Relaxed structures: In0.1875Al0.125Ga0.6875As/Al0.5Ga0.5As0.625Sb0.375 on GaAs(001)

Each layer is strained to the substrate's lattice, and an alloy is one quasirandom cell.

A superlattice of the two layers (Al16As39Ga27In5Sb9), relaxed in r2SCAN:
96
Lattice="7.9917 0 0 0 7.9917 0 0 0 35.4487" pbc="T T T"
Ga 3.996 3.999 0.685
In 3.966 7.987 0.718
Ga 7.98 3.999 0.777
In 0.025 0.005 0.88
As 2 3.998 2.168
As 5.98 3.996 2.173
As 2.044 0 2.439
As 5.946 0.001 2.389
Ga 1.995 2.068 3.701
Ga 5.99 2.054 3.689
Ga 1.994 5.926 3.702
Ga 5.99 5.939 3.688
As 7.986 2.012 5.131
As 3.995 2.111 5.083
As 3.996 5.884 5.082
As 7.984 5.98 5.13
In 3.99 0.001 6.586
Ga 3.996 3.999 6.585
Ga 7.989 3.997 6.554
Al 7.988 7.99 6.571
As 1.989 3.988 7.975
As 5.999 3.996 7.972
As 6.09 0.001 8.108
As 1.891 7.99 8.111
Ga 1.977 5.937 9.449
Ga 6.01 5.94 9.446
Al 1.978 2.042 9.454
Ga 6.011 2.052 9.45
As 3.996 2.096 10.835
As 3.997 5.903 10.837
As 7.99 2.117 10.872
As 7.986 5.881 10.874
In 4.016 0.004 12.364
In 7.972 0.003 12.36
Ga 3.996 3.999 12.367
Ga 7.99 3.998 12.408
As 2.003 3.999 13.825
As 5.988 4 13.828
As 1.996 0.006 13.95
As 5.998 0.003 14.012
Ga 1.994 2.016 15.291
Ga 5.997 2.048 15.327
Ga 5.998 5.949 15.328
Ga 1.995 5.984 15.286
As 0.016 2.01 16.744
As 3.981 2.007 16.714
As 0.02 5.989 16.741
As 3.979 5.99 16.71
Al 4.004 0 18.13
Al 0.113 4.001 18.148
Ga 3.926 4.001 18.104
Al 7.987 0.002 18.175
As 2.025 0.004 19.56
As 2.037 3.997 19.638
Sb 5.981 3.992 19.647
As 5.969 7.989 19.603
Al 2.082 1.967 21.022
Al 2.083 6.029 21.012
Al 5.895 1.881 21.15
Ga 5.912 6.085 21.147
Sb 0.033 1.953 22.64
As 3.949 1.955 22.588
Sb 0.037 6.047 22.636
As 3.952 6.037 22.576
Ga 3.936 4.002 23.951
Ga 3.976 7.987 24.069
Ga 0.107 4.002 24.196
Al 0.004 0.003 24.341
As 5.907 0.001 25.616
As 2.098 3.999 25.584
Sb 5.937 3.996 25.601
As 2.077 7.991 25.6
Al 2.114 1.984 27.002
Ga 2.1 6.008 27.011
Ga 5.871 1.91 27.131
Ga 5.874 6.082 27.126
Sb 0.03 1.94 28.583
As 3.942 1.948 28.597
Sb 0.029 6.041 28.585
As 3.947 6.04 28.588
Ga 3.943 3.999 29.921
Al 3.964 7.987 30.087
Al 0.13 3.991 30.152
Al 0.016 7.988 30.324
As 2.109 3.993 31.545
Sb 5.944 3.986 31.55
As 5.907 7.981 31.614
As 2.077 0.001 31.652
Al 2.127 2.035 33.024
Al 2.127 5.954 33.015
Al 5.851 1.913 33.111
Ga 5.872 6.043 33.11
Sb 0.013 2.051 34.547
Sb 0.02 5.949 34.55
As 3.965 2.073 34.615
As 3.966 5.918 34.605
